Relaxed structures: Cu(001) on AlF3(11−20) (rhombohedral trifluoride structure)

The metal film is strained to fit the substrate, and the learned potential PET-MAD placed it. DFT then relaxed the substrate's upper half and the film's two nearest planes, with the rest of the film rigid.

The substrate's slab alone (16 Al and 48 F atoms), relaxed in r2SCAN+rVV10:
64
Lattice="-6.65 4.9942 0 -7.2175 -4.9942 0 0 0 28.4905" pbc="T T F"
F -6.466 -0.872 5.5
F -10.87 0.873 5.5
F -3.936 0.872 5.5
F -6.182 4.122 5.5
F -8.668 0 6.392
F -1.734 0 6.392
Al -6.921 -0.057 6.851
Al -10.415 0.057 6.85
Al -3.481 0.057 6.85
Al -6.637 4.937 6.851
F -12.135 0 7.476
F -5.201 0 7.476
F -7.426 -3.464 7.646
F -10.193 -1.53 7.646
F -3.259 -1.53 7.646
F -7.142 1.531 7.646
F -7.367 -1.031 8.249
F -9.968 1.031 8.248
F -3.035 1.031 8.248
F -7.083 3.963 8.249
F -5.343 -2.497 8.707
F -5.059 2.497 8.707
Al -10.549 -2.469 9.167
Al -7.069 -2.525 9.167
Al -3.616 -2.469 9.167
Al -6.786 2.47 9.167
F -8.809 -2.497 9.636
F -8.526 2.497 9.636
F -6.81 -3.998 10.129
F -10.808 -0.996 10.129
F -3.874 -0.996 10.129
F -6.526 0.996 10.129
F -6.693 -1.528 10.637
F -10.642 1.528 10.637
F -3.709 1.528 10.637
F -6.409 3.466 10.637
F -8.668 0 11.107
F -1.734 0 11.107
Al -10.405 0.032 11.578
Al -6.93 -0.032 11.578
Al -3.472 0.032 11.578
Al -6.646 4.962 11.578
F -12.134 0 12.027
F -5.201 0 12.027
F -7.51 -3.532 12.497
F -10.109 -1.462 12.498
F -3.175 -1.462 12.498
F -7.227 1.462 12.497
F -7.283 -0.965 13.104
F -10.052 0.965 13.104
F -3.118 0.965 13.104
F -6.999 4.029 13.104
F -5.342 -2.497 13.266
F -5.059 2.497 13.266
Al -7.062 -2.557 13.893
Al -10.556 -2.439 13.894
Al -3.623 -2.439 13.894
Al -6.779 2.438 13.893
F -8.809 -2.497 14.355
F -8.525 2.498 14.355
F -6.606 -3.383 15.238
F -11.014 -1.618 15.241
F -4.08 -1.618 15.241
F -6.322 1.611 15.238

The strained film alone (44 Cu atoms), relaxed in r2SCAN+rVV10:
44
Lattice="-6.65 4.9942 0 -7.2175 -4.9942 0 0 0 28.4905" pbc="T T F"
Cu -7.082 -3.163 17.517
Cu -9.551 -2.255 17.517
Cu -3.852 -1.801 17.517
Cu -12.021 -1.347 17.517
Cu -6.322 -0.893 17.517
Cu -8.792 0.015 17.517
Cu -3.093 0.469 17.517
Cu -11.262 0.923 17.517
Cu -5.563 1.377 17.517
Cu -8.033 2.285 17.517
Cu -7.273 4.555 17.517
Cu -8.696 -3.843 19.263
Cu -5.467 -2.481 19.263
Cu -7.937 -1.573 19.263
Cu -2.238 -1.119 19.263
Cu -10.407 -0.664 19.263
Cu -4.708 -0.21 19.263
Cu -12.877 0.243 19.263
Cu -7.178 0.697 19.263
Cu -9.648 1.606 19.263
Cu -3.949 2.06 19.263
Cu -6.419 2.968 19.263
Cu -7.082 -3.16 21.083
Cu -9.552 -2.252 21.083
Cu -3.853 -1.799 21.083
Cu -12.022 -1.344 21.083
Cu -6.323 -0.89 21.083
Cu -8.793 0.018 21.083
Cu -3.094 0.472 21.083
Cu -11.263 0.926 21.083
Cu -5.564 1.38 21.083
Cu -8.034 2.288 21.083
Cu -7.274 4.558 21.083
Cu -8.697 -3.841 22.864
Cu -5.468 -2.479 22.864
Cu -7.938 -1.571 22.864
Cu -2.239 -1.117 22.864
Cu -10.407 -0.663 22.864
Cu -4.709 -0.209 22.864
Cu -12.877 0.245 22.864
Cu -7.178 0.699 22.864
Cu -9.648 1.607 22.864
Cu -3.949 2.061 22.864
Cu -6.419 2.969 22.864
